Relaxed structures: amorphous SiO2/HfO2 with an oxide layer of 75% Zr and 25% Li

Each slab has the added oxide between SiO2 below and HfO2 above. Learned potentials melted, quenched and relaxed it. DFT then relaxed only its middle, for up to 12 steps.

A slab (Hf24Li2O109Si24Zr6), relaxed in r2SCAN:
165
Lattice="10.5 0 0 0 10.5 0 0 0 29" pbc="T T F"
O 3.78 10.468 5.329
O 1.109 0.936 5.407
O 9.047 0.356 5.618
O 6.567 9.819 5.588
O 8.426 7.992 5.746
Si 2.573 0.771 6.088
Si 8.095 9.594 6.12
Si 10.237 1.318 6.242
O 6.473 6.124 6.245
O 10.096 2.97 6.253
Si 5.128 10.182 6.253
O 3.135 2.263 6.427
O 8.878 5.301 6.492
Si 7.968 6.648 6.602
O 5.051 3.951 6.772
O 5.435 1.147 6.935
O 4.681 8.892 7.138
Si 4.541 2.48 7.223
Si 9.962 4.317 7.215
Si 5.628 5.337 7.395
O 0.673 5.413 7.494
O 2.347 10.496 7.524
O 8.275 9.634 7.732
O 10.433 0.871 7.797
O 2.32 7.533 7.913
O 4.578 6.407 8.003
O 7.896 7.128 8.171
Si 3.906 7.888 8.152
Si 0.96 6.769 8.388
O 10.276 7.886 8.376
Si 1.273 0.52 8.628
O 6.603 4.826 8.594
O 9.624 3.639 8.662
Si 8.754 8.41 8.684
O 4.354 2.448 8.829
O 1.472 2.13 9.115
O 4.041 8.39 9.659
Si 0.129 2.895 9.752
O 1.44 6.185 9.846
O 0.97 10.13 9.919
Si 6.523 5.06 10.192
O 8.438 8.758 10.232
Si 4.333 2.921 10.387
O 5.761 6.469 10.424
O 9.878 1.691 10.551
O 3.156 4.066 10.682
O 5.646 3.842 10.833
Si 4.92 7.756 10.835
O 0.581 3.996 10.861
Si 1.821 5.032 10.935
O 7.911 5.163 11.031
Si 0.384 0.547 11.183
O 5.93 8.999 11.177
O 4.591 1.627 11.35
Si 7.546 8.803 11.592
O 1.719 1.355 11.681
O 4.023 7.441 12.089
O 1.969 5.859 12.345
O 10.195 10.171 12.28
O 7.561 7.389 12.359
O 7.551 10.123 12.528
Si 7.846 5.782 12.559
Zr 5.504 0.267 12.711
Si 2.357 1.345 13.148
Si 3.15 6.641 13.191
O 3.327 10.455 13.216
O 6.692 4.963 13.34
O 9.234 5.765 13.434
O 3.24 2.612 13.59
Zr 4.996 3.733 13.622
O 5.96 1.762 13.799
O 3.97 5.456 13.895
O 1.103 1.092 14.132
Zr 9.367 10.47 14.143
O 2.789 7.899 14.21
O 9.437 8.414 14.209
O 5.147 9.275 14.297
O 8.702 1.921 14.36
Si 3.515 9.358 14.52
Si 9.282 6.904 14.665
Li 9.589 3.494 14.796
O 7.501 10.37 15.233
O 7.734 6.785 15.259
O 5.637 3.616 15.463
Hf 7.21 1.91 15.642
O 3.013 10.177 15.813
O 10.254 6.41 15.851
Zr 6.743 8.64 15.996
O 10.223 10.465 16.018
O 0.432 3.052 16.099
Zr 1.258 1.245 16.153
Zr 6.695 5.275 16.212
O 8.165 3.764 16.265
Li 1.086 4.863 16.315
O 5.436 6.93 16.493
O 8.364 8.472 17.318
O 5.72 9.546 17.269
O 8.19 1.409 17.387
O 2.783 1.625 17.636
O 5.431 1.728 17.597
O 2.894 4.928 17.686
O 5.47 4.725 17.805
Hf 9.629 6.863 17.822
Hf 9.47 3.123 17.88
O 0.035 4.945 17.904
O 0.35 8.519 17.906
O 0.158 1.398 17.999
O 7.825 5.829 18.032
O 3.333 8.439 18.038
Hf 4.112 10.375 18.028
Hf 4.136 6.606 18.146
Hf 9.377 10.142 18.093
Hf 4.076 3.223 18.202
O 7.874 3.252 19.208
Hf 6.737 1.366 19.293
Hf 1.425 4.956 19.402
Hf 1.639 8.508 19.425
Hf 1.492 1.49 19.503
Hf 6.674 4.892 19.459
O 2.605 10.314 19.496
O 8 10.424 19.451
O 2.636 3.236 19.64
O 2.543 6.642 19.571
O 5.158 0.135 19.727
O 5.318 6.492 19.727
O 0.069 3.213 19.782
O 5.318 3.265 19.835
O 10.456 6.709 19.752
O 0.128 10.203 19.837
O 1.212 1.493 21.486
O 6.465 1.493 21.491
O 1.216 4.989 21.484
O 6.465 4.994 21.492
O 1.215 8.49 21.486
O 6.468 8.49 21.49
O 3.94 1.496 21.688
O 9.186 1.494 21.679
O 3.938 4.996 21.686
O 9.188 4.997 21.679
O 3.938 8.497 21.688
O 9.19 8.494 21.68
Hf 5.054 3.247 21.977
Hf 10.302 3.245 21.966
Hf 5.052 6.747 21.978
Hf 10.304 6.745 21.967
Hf 5.054 10.246 21.979
Hf 10.303 10.246 21.968
Hf 2.467 1.494 23.072
Hf 7.72 1.492 23.074
Hf 2.466 4.992 23.072
Hf 7.721 4.995 23.073
Hf 2.465 8.494 23.073
Hf 7.722 8.491 23.074
O 1.173 3.245 23.44
O 6.426 3.247 23.449
O 1.172 6.745 23.441
O 6.426 6.749 23.448
O 1.174 10.244 23.441
O 6.428 10.244 23.448
O 3.614 3.245 23.5
O 8.867 3.245 23.492
O 3.612 6.745 23.501
O 8.869 6.743 23.497
O 3.613 10.245 23.503
O 8.869 10.243 23.495

A slab (Hf24Li2O109Si24Zr6), relaxed in r2SCAN:
165
Lattice="10.5 0 0 0 10.5 0 0 0 29" pbc="T T F"
O 0.8 4.905 5.389
O 2.121 7.28 5.373
O 0.813 2.128 5.734
O 10.127 7.461 5.744
O 3.674 9.359 5.678
O 4.831 1.484 5.782
O 3.021 3.514 5.85
Si 0.868 6.426 5.957
O 6.137 9.443 6.013
Si 1.425 3.586 6.137
O 0.05 10.174 6.147
Si 3.241 7.932 6.345
Si 4.831 10.38 6.256
Si 4.372 2.923 6.538
O 5.405 4.219 6.523
O 4.287 6.705 6.529
Si 9.913 8.779 6.697
O 6.742 6.724 6.766
Si 0.687 0.964 6.884
O 8.355 8.876 6.927
Si 6.857 8.357 7.009
Si 5.452 5.758 7.136
O 2.126 0.716 7.627
O 1.055 6.288 7.575
O 1.073 3.748 7.713
O 4.603 10.493 7.849
O 2.691 8.242 7.862
O 10.264 1.556 8.108
O 4.023 2.496 8.081
O 0.096 8.623 8.16
Si 3.498 0.993 8.479
Si 1.317 7.613 8.465
O 6.269 8.581 8.495
O 5.309 5.519 8.743
Si 0.381 2.865 8.867
O 9.674 3.654 9.606
O 1.43 2.361 9.982
O 1.343 7.213 10.008
O 3.487 0.705 10.061
Si 6.553 8.72 10.1
Si 5.209 6.082 10.244
O 3.774 6.732 10.549
O 2.095 4.703 10.631
O 8.044 9.16 10.595
O 6.312 7.205 10.677
Si 2.275 6.278 10.937
O 5.428 9.612 10.866
O 5.712 1.698 11.072
Si 4.637 0.497 11.18
Si 9.254 3.659 11.17
Si 1.621 3.307 11.281
O 5.44 4.863 11.265
O 8.082 2.593 11.457
O 8.759 5.155 11.572
O 0.152 3.38 12.005
Si 8.84 9.243 12.051
Si 6.747 2.13 12.244
O 10.14 8.277 12.22
O 2.667 2.735 12.33
O 9.406 0.236 12.413
O 1.9 6.452 12.471
O 3.98 0.533 12.682
Si 5.653 4.802 12.86
Li 6.374 7.605 12.921
O 6.069 3.289 13.166
Si 8.463 5.303 13.167
O 7.74 8.851 13.193
O 6.855 0.934 13.302
O 6.904 5.816 13.287
Si 2.955 1.573 13.453
O 4.39 5.195 13.742
Zr 0.744 7.465 13.676
O 8.559 3.848 13.841
O 1.62 0.764 13.861
O 9.655 6.072 13.964
Zr 10.163 0.519 14.207
O 5.502 8.323 14.371
O 2.42 8.407 14.37
Hf 6.675 9.988 14.578
O 3.522 2.479 14.696
O 10.26 9.051 14.899
O 10.162 2.205 15.163
Zr 10.018 4.128 15.248
Zr 3.395 4.397 15.271
O 1.522 4.819 15.284
Hf 3.929 8.44 15.502
O 8.288 0.141 15.658
O 4.932 10.42 15.696
Li 7.035 3.56 16.087
O 0.656 7.011 16.072
O 3.974 6.464 16.185
O 8.473 4.798 16.314
Si 10.119 8.243 16.3
O 8.708 7.769 16.889
O 6.535 1.881 17.296
O 0.111 3.956 17.382
O 3.22 4.317 17.427
O 3.218 9.427 17.43
Hf 1.312 5.597 17.54
O 0.103 9.27 17.489
O 2.979 1.567 17.588
O 6.27 4.552 17.616
Hf 4.829 0.549 17.659
Zr 8.148 0.607 17.675
O 6.367 7.043 17.66
O 6.525 9.812 17.685
O 10.123 1.345 17.757
Hf 8.088 5.95 17.859
Zr 1.37 0.457 18.048
Hf 4.697 5.899 18.052
O 10.303 6.503 18.517
O 2.653 6.746 18.507
Hf 10.109 3.041 19.102
Hf 3.055 3.091 19.132
Hf 6.521 3.182 19.082
O 4.846 2.025 19.217
O 8.238 2.062 19.201
Hf 9.845 8.302 19.236
Hf 6.532 8.449 19.155
Hf 3.194 8.479 19.238
O 1.345 1.881 19.518
O 1.386 4.46 19.532
O 8.341 4.55 19.452
O 4.841 7.324 19.535
O 8.411 9.813 19.453
O 4.698 4.532 19.64
O 8.139 7.285 19.558
O 1.352 9.546 19.616
O 4.765 9.871 19.55
O 3.063 3.392 21.252
O 6.56 3.394 21.254
O 10.062 3.388 21.256
O 3.062 8.64 21.268
O 6.56 8.641 21.268
O 10.061 8.637 21.267
O 3.062 0.666 21.455
O 6.565 0.666 21.457
O 10.063 0.661 21.46
O 3.062 5.918 21.453
O 6.567 5.918 21.458
O 10.064 5.916 21.453
Hf 1.313 4.804 21.738
Hf 4.813 4.806 21.738
Hf 8.315 4.804 21.741
Hf 1.314 10.052 21.751
Hf 4.813 10.053 21.751
Hf 8.312 10.052 21.753
Hf 3.064 2.143 22.837
Hf 6.563 2.142 22.838
Hf 10.064 2.138 22.84
Hf 3.063 7.385 22.847
Hf 6.565 7.387 22.849
Hf 10.065 7.384 22.847
O 1.316 3.433 23.209
O 4.809 3.434 23.209
O 8.309 3.431 23.211
O 1.313 8.679 23.223
O 4.812 8.68 23.223
O 8.308 8.678 23.225
O 1.313 0.994 23.27
O 4.813 0.995 23.268
O 8.313 0.993 23.273
O 1.312 6.238 23.269
O 4.813 6.239 23.267
O 8.318 6.238 23.271

A slab (Hf24Li2O109Si24Zr6), relaxed in r2SCAN:
165
Lattice="10.5 0 0 0 10.5 0 0 0 29" pbc="T T F"
O 8.537 1.519 5.339
O 7.318 6.586 5.441
O 7.627 9.33 5.376
O 8.149 4.062 5.614
O 9.685 7.836 5.572
O 0.241 3.421 5.682
O 1.026 5.926 5.846
Si 9.214 2.897 5.998
O 5.529 4.662 5.986
Si 8.112 7.9 6.006
Si 7.677 0.293 6.07
O 2.837 4.144 6.234
Si 7.079 5.138 6.176
Si 0.442 7.311 6.424
O 6.146 0.677 6.504
Si 1.261 4.443 6.483
O 1.574 8.473 6.69
Si 4.309 4.074 6.912
O 4.557 2.524 7.224
O 8.451 0.153 7.488
O 9.367 2.627 7.596
O 7.882 7.853 7.627
Si 5.653 1.527 7.823
O 7.405 5.312 7.768
O 10.353 6.924 7.875
O 3.285 7.091 7.988
O 0.984 4.418 8.103
Si 2.449 8.462 8.074
O 4.376 4.827 8.347
Si 8.473 1.536 8.356
O 7.002 2.208 8.426
O 3.362 9.729 8.421
Si 7.291 6.694 8.616
O 5.745 7.101 8.764
Si 4.351 6.326 8.922
O 5.16 0.741 9.135
Si 0.089 7.543 9.38
O 1.521 8.298 9.387
O 9.191 1.003 9.689
Si 0.629 4.565 9.727
Si 4.014 10.323 9.811
O 8.096 6.559 9.959
O 9.697 8.772 9.973
O 0.339 6.14 10.204
O 9.88 3.654 10.301
O 2.814 0.755 10.389
O 3.748 6.431 10.403
O 1.907 4.215 10.675
Si 9.572 10.259 10.661
O 4.555 9.401 11.02
O 0.415 0.3 11.439
Si 7.672 6.077 11.448
O 7.659 4.435 11.5
O 6.094 6.354 11.636
O 8.304 10.097 11.648
Si 9.018 3.524 11.714
Si 4.544 6.002 11.731
Si 1.96 0.748 11.753
O 4.249 4.344 11.819
Li 1.928 6.733 11.939
Si 2.618 3.826 12.099
O 8.292 2.139 12.173
O 2.255 2.257 12.355
O 8.722 6.753 12.388
Li 6.027 3.52 12.458
Si 7.67 0.684 12.673
O 6.045 0.716 12.756
O 2.529 10.153 12.82
O 9.891 4.184 12.887
O 3.912 6.896 12.912
Zr 4.829 9.545 13.123
O 2.342 4.747 13.387
O 0.877 7.354 13.389
Hf 9.916 5.957 13.804
O 6.301 8.605 13.878
O 8.214 0.31 14.123
O 5.552 4.295 14.203
Zr 1.702 8.917 14.343
Zr 4.043 5.504 14.607
O 0.133 9.935 14.833
O 8.277 6.333 14.903
O 3.646 9.173 14.935
Si 9.15 10.348 15.343
Zr 7.006 7.601 15.536
O 0.289 5.427 15.57
O 4.959 6.998 15.661
Zr 5.782 3.277 16.017
O 1.828 7.611 16.089
O 8.489 9.04 16.12
O 4.931 1.534 16.233
O 9.209 1.148 16.265
O 4.023 4.442 16.26
O 7.637 3.932 16.597
Si 0.931 6.364 16.665
Hf 3.707 8.32 17.176
O 7.314 7.19 17.596
O 2.68 10.123 17.57
O 1.926 5.614 17.685
O 10.211 6.687 17.77
O 5.149 9.617 17.823
Hf 3.955 1.136 17.997
O 0.011 2.972 17.977
O 5.316 3.289 18.044
Zr 8.982 4.362 17.98
O 10.468 9.842 18.032
O 2.799 2.838 18.059
O 4.563 6.588 18.145
Hf 9.427 1.151 18.202
Hf 3.73 4.695 18.336
Hf 8.924 8.408 18.338
O 7.96 10.281 18.585
O 8.131 2.562 18.849
O 2.338 8.004 18.949
O 7.543 4.978 19.297
Hf 6.24 6.629 19.383
Hf 1.441 9.807 19.384
Hf 1.375 2.847 19.533
Hf 6.262 9.791 19.531
Hf 6.469 3.221 19.619
Hf 1.106 6.353 19.563
O 2.515 1.031 19.694
O 5.376 1.213 19.733
O 7.609 8.153 19.848
O 2.394 4.689 19.903
O 10.287 4.776 19.89
O 10.481 1.204 19.986
O 5.102 4.801 20.01
O 10.389 8.132 19.973
O 5.085 8.231 20.07
O 1.039 2.953 21.649
O 6.286 2.958 21.628
O 6.284 6.463 21.631
O 6.284 9.969 21.627
O 1.037 6.458 21.652
O 1.038 9.96 21.65
O 3.757 2.961 21.832
O 9.011 2.955 21.836
O 3.755 6.462 21.828
O 9.012 6.459 21.839
O 3.755 9.962 21.83
O 9.011 9.958 21.834
Hf 4.874 1.212 22.111
Hf 10.129 1.207 22.131
Hf 4.873 4.712 22.112
Hf 10.126 4.707 22.134
Hf 4.872 8.213 22.11
Hf 10.127 8.21 22.133
Hf 2.293 2.958 23.231
Hf 7.534 2.956 23.217
Hf 2.294 6.459 23.231
Hf 7.534 6.46 23.218
Hf 2.293 9.959 23.232
Hf 7.535 9.96 23.215
O 0.998 1.211 23.608
O 3.442 1.208 23.648
O 6.242 1.216 23.587
O 8.684 1.206 23.65
O 0.997 4.709 23.608
O 3.441 4.711 23.646
O 6.241 4.713 23.585
O 8.681 4.706 23.649
O 0.998 8.211 23.608
O 3.442 8.209 23.647
O 6.242 8.219 23.581
O 8.682 8.21 23.651

A slab (Hf24Li2O109Si24Zr6), relaxed in r2SCAN:
165
Lattice="10.5 0 0 0 10.5 0 0 0 29" pbc="T T F"
O 0.289 7.352 5.35
O 8.168 8.371 5.348
O 7.539 0.433 5.508
O 5.524 9.154 5.479
O 8.546 5.795 5.557
O 2.95 8.216 5.554
O 7.878 3.098 5.883
Si 9.219 7.242 5.883
Si 7.068 9.426 5.95
O 3.415 0.221 6.21
Si 4.06 9.236 6.209
O 9.895 1.526 6.277
O 10.325 4.081 6.255
Si 1.636 7.568 6.276
Si 8.265 1.59 6.385
O 1.94 2.366 6.403
Si 8.732 4.411 6.376
Si 0.412 2.685 6.819
O 2.099 6.208 7.049
Si 2.875 1.327 7.254
O 9.375 7.399 7.5
O 1.203 8.597 7.466
O 7.112 9.356 7.582
O 4.313 8.902 7.76
O 4.19 2.051 7.9
O 8.316 4.594 7.92
O 7.849 1.303 7.964
O 9.588 9.929 8.213
Si 10.303 8.498 8.263
O 1.874 0.763 8.444
O 0.317 2.795 8.448
O 5.764 4.244 8.449
O 3.12 4.274 8.474
Si 2.657 5.803 8.523
Si 8.041 10.284 8.549
Si 4.426 3.384 8.802
O 3.954 6.67 8.979
Si 7.245 4.366 9.09
Si 4.382 8.188 9.191
Si 0.998 1.737 9.477
O 1.549 5.976 9.663
O 0.018 8.071 9.814
O 7.611 3.063 10.005
O 5.794 8.07 9.963
O 7.359 5.619 10.141
O 3.326 8.938 10.171
O 7.971 10.27 10.168
O 10.491 0.798 10.361
O 4.372 3.213 10.406
O 1.749 2.703 10.556
Si 0.639 6.819 10.681
O 3.412 0.938 10.928
O 9.908 5.805 11.011
Si 9.205 0.265 11.159
Si 3.2 2.482 11.259
Si 8.386 5.672 11.4
Si 3.543 9.943 11.428
Si 7.631 2.867 11.613
O 5.152 9.87 11.786
Zr 5.839 7.991 11.94
O 8.553 1.521 12.002
O 1.298 7.207 12.082
O 6.228 2.438 12.233
O 8.176 4.285 12.231
O 7.948 7.103 12.157
O 9.506 9.507 12.165
O 2.544 9.63 12.616
O 3.277 2.864 12.809
O 4.247 7.415 12.801
Si 8.596 8.445 13.022
Zr 6.277 0.687 13.212
O 7.17 9.216 13.153
Zr 2.389 7.926 13.63
O 4.645 0.293 14.098
Si 3.404 3.125 14.41
O 9.199 7.881 14.357
O 2.418 4.394 14.673
O 6.806 1.533 14.931
O 4.855 3.551 14.969
O 0.956 6.667 15.042
O 7.664 5.257 15.065
O 1.755 9.305 15.157
O 2.987 1.831 15.306
O 3.23 6.956 15.464
O 10.382 1.523 15.644
O 10.231 4.579 15.646
Si 2.186 5.681 15.597
Hf 9.272 6.329 15.699
Li 8.509 1.075 15.772
Hf 6.692 3.768 15.776
Hf 5.028 0.48 16.014
Hf 1.53 0.629 16.142
O 6.202 9.464 16.135
O 8.185 2.817 16.755
Zr 1.621 8.095 16.841
Zr 10.276 3.16 16.912
O 2.14 5.316 17.192
O 7.996 7.034 17.215
O 3.484 10.129 17.177
O 10.453 7.153 17.316
O 5.607 1.824 17.423
Li 4.368 3.407 17.362
O 8.291 0.124 17.47
O 5.971 4.567 17.503
O 1.594 2.107 17.593
O 0.687 9.846 17.583
Hf 7.276 8.823 17.67
O 9.552 4.751 18.314
Hf 7.363 1.81 18.426
O 2.687 7.744 18.542
O 9.556 2.081 18.699
O 5.683 8.82 18.815
Hf 9.438 6.759 19.048
Hf 3.865 9.345 18.975
O 3.637 3.663 19.052
O 8.889 8.678 19.124
Hf 9.747 10.482 19.087
Zr 2.482 5.434 19.223
Hf 6.072 4.932 19.432
Hf 2.401 2.12 19.48
O 7.424 3.404 19.668
O 1.09 3.69 19.815
O 3.851 0.654 19.852
O 4.351 5.938 19.934
O 7.692 6.014 19.917
O 7.885 0.621 19.958
O 0.879 0.716 20.02
Hf 9.574 3.633 19.956
O 0.673 6.212 19.958
O 2.508 2.2 21.623
O 6.005 2.197 21.621
O 9.508 2.195 21.621
O 2.501 7.449 21.617
O 6.007 7.446 21.619
O 9.51 7.446 21.619
O 2.506 4.922 21.812
O 6.008 4.92 21.813
O 9.507 4.917 21.808
O 2.508 10.174 21.814
O 6.007 10.17 21.811
O 9.507 10.17 21.81
Hf 0.758 0.79 22.104
Hf 4.258 0.791 22.105
Hf 7.758 0.788 22.103
Hf 0.756 6.04 22.101
Hf 4.257 6.038 22.1
Hf 7.759 6.037 22.101
Hf 2.506 3.455 23.205
Hf 6.007 3.453 23.204
Hf 9.507 3.453 23.203
Hf 2.505 8.703 23.201
Hf 6.006 8.703 23.201
Hf 9.507 8.702 23.202
O 0.757 2.162 23.576
O 4.258 2.163 23.578
O 7.756 2.161 23.573
O 0.755 4.604 23.63
O 4.256 4.605 23.63
O 7.758 4.604 23.631
O 0.756 7.411 23.575
O 4.253 7.413 23.568
O 7.759 7.411 23.571
O 0.756 9.854 23.631
O 4.257 9.853 23.63
O 7.756 9.852 23.63

A slab (Hf24Li2O109Si24Zr6), relaxed in r2SCAN:
165
Lattice="10.5 0 0 0 10.5 0 0 0 29" pbc="T T F"
O 8.62 4.161 5.316
O 5.714 4.137 5.508
O 0.747 5.16 5.474
O 2.702 7.331 5.601
O 5.277 7.773 5.788
O 3.892 2.138 5.936
O 7.341 6.293 5.925
Si 7.195 4.681 5.986
Si 10.064 4.243 6.135
O 3.81 9.864 6.113
O 3.202 4.806 6.224
Si 2.022 5.938 6.191
Si 4.367 3.67 6.359
Si 3.845 8.242 6.356
O 0.061 2.708 6.485
Si 6.628 7.547 6.642
O 7.486 8.92 6.574
O 9.301 0.423 6.754
Si 3.911 0.792 6.894
Si 8.727 9.537 7.405
O 7.202 4.192 7.524
O 9.757 8.275 7.487
Si 9.943 1.676 7.609
O 9.688 4.899 7.587
O 1.394 6.51 7.573
O 2.667 0.768 7.904
O 5.21 1.019 7.89
O 4.679 3.568 7.948
O 3.847 7.892 7.959
O 6.277 7.185 8.208
Si 0.535 7.675 8.294
Si 8.517 4.153 8.444
O 1.433 8.998 8.538
O 8.979 2.593 8.56
O 0.371 0.977 8.74
Si 1.675 0.043 8.941
Si 5.148 2.332 8.876
O 8.257 10.079 8.856
Si 4.896 7.31 9.066
O 4.251 5.934 9.588
O 0.057 7.018 9.656
O 8.373 4.762 9.907
O 5.03 8.29 10.29
O 5.255 2.008 10.366
O 1.958 10.433 10.498
Si 8.36 10.387 10.553
O 3.76 3.882 10.977
Si 3.586 5.477 10.999
O 2.012 5.834 11.094
Si 0.631 6.705 11.128
O 7.131 9.481 11.112
O 9.886 9.944 11.093
O 8.086 1.318 11.234
Si 8.519 5.081 11.528
Si 5.656 9.044 11.593
Si 0.93 9.723 11.588
Si 4.538 2.701 11.75
O 9.895 5.947 11.822
O 7.176 5.985 11.758
O 1.065 8.117 11.786
O 4.452 10.073 11.937
O 4.468 5.992 12.236
O 3.329 1.822 12.297
O 8.589 3.822 12.477
O 5.807 2.913 12.651
Si 5.969 6.413 12.758
O 5.881 8.028 12.821
Si 3.319 0.306 12.904
O 1.703 10.337 12.886
Zr 7.603 2.117 13.155
O 7.21 0.497 14.151
O 6.177 5.784 14.195
O 3.838 0.315 14.38
O 9.895 1.38 15.093
O 7.514 3.202 15.203
O 4.553 3.272 15.313
O 0.903 3.474 15.284
Li 0.768 5.3 15.294
Li 4.503 5.215 15.432
O 2.023 9.021 15.557
Hf 7.462 5.291 15.673
O 9.487 5.156 15.782
O 9.154 9.367 15.768
Zr 0.427 10.233 15.811
Hf 2.706 3.08 16.004
O 5.655 8.691 15.998
Zr 7.318 10.086 16.006
Zr 3.826 9.767 16.09
Hf 9.67 2.992 16.196
O 2.066 1.119 16.337
O 2.681 5.165 16.276
O 5.387 0.771 16.435
Hf 5.971 2.566 16.627
O 7.829 7.03 16.573
O 5.759 5.397 16.866
O 7.753 1.392 17.157
O 0.479 7.386 17.324
O 8.141 4.324 17.605
Hf 5.91 7.331 17.576
O 3.82 7.596 17.655
O 0.143 2.301 17.9
O 3.423 2.753 17.862
Hf 9.267 6.196 17.914
Zr 2.231 6.284 17.859
O 0.533 9.996 17.958
O 3.531 10.287 18.042
O 7.207 9.422 18.07
O 0.453 4.984 18.26
Zr 1.942 1.159 18.491
Si 0.465 8.499 18.59
O 5.971 2.812 18.74
O 7.423 6.547 18.967
Hf 7.334 1.027 19.17
O 9.561 7.945 19.219
O 1.842 8.024 19.333
Hf 7.279 4.354 19.502
O 2.827 5.302 19.489
O 5.522 8.055 19.535
Hf 10.466 3.514 19.583
Hf 3.883 3.691 19.638
Hf 3.707 9.037 19.553
O 8.555 2.644 19.703
Hf 7.586 8.533 19.796
O 1.899 2.743 19.87
O 9.155 5.145 20.038
O 2.271 0.019 20.117
O 5.706 0.169 20.082
O 5.449 4.967 20.099
O 8.674 10.365 20.064
O 0.288 3.971 21.702
O 3.787 3.976 21.699
O 7.295 3.971 21.701
O 0.292 9.22 21.709
O 3.791 9.225 21.707
O 7.3 9.22 21.71
O 0.287 1.248 21.904
O 7.292 1.247 21.903
O 3.789 1.25 21.899
O 0.29 6.499 21.902
O 3.791 6.503 21.894
O 7.292 6.5 21.899
Hf 2.038 0.137 22.192
Hf 5.539 0.137 22.191
Hf 9.041 0.134 22.195
Hf 2.041 5.388 22.183
Hf 5.54 5.389 22.182
Hf 9.041 5.386 22.187
Hf 0.288 2.726 23.289
Hf 3.788 2.726 23.283
Hf 7.289 2.723 23.288
Hf 0.291 7.971 23.294
Hf 3.793 7.973 23.289
Hf 7.294 7.97 23.293
O 2.039 1.58 23.714
O 5.537 1.58 23.712
O 9.038 1.578 23.718
O 2.038 4.021 23.658
O 5.537 4.02 23.653
O 9.039 4.019 23.663
O 2.045 6.826 23.711
O 5.541 6.826 23.71
O 9.04 6.824 23.715
O 2.04 9.269 23.666
O 5.542 9.268 23.663
O 9.044 9.267 23.672
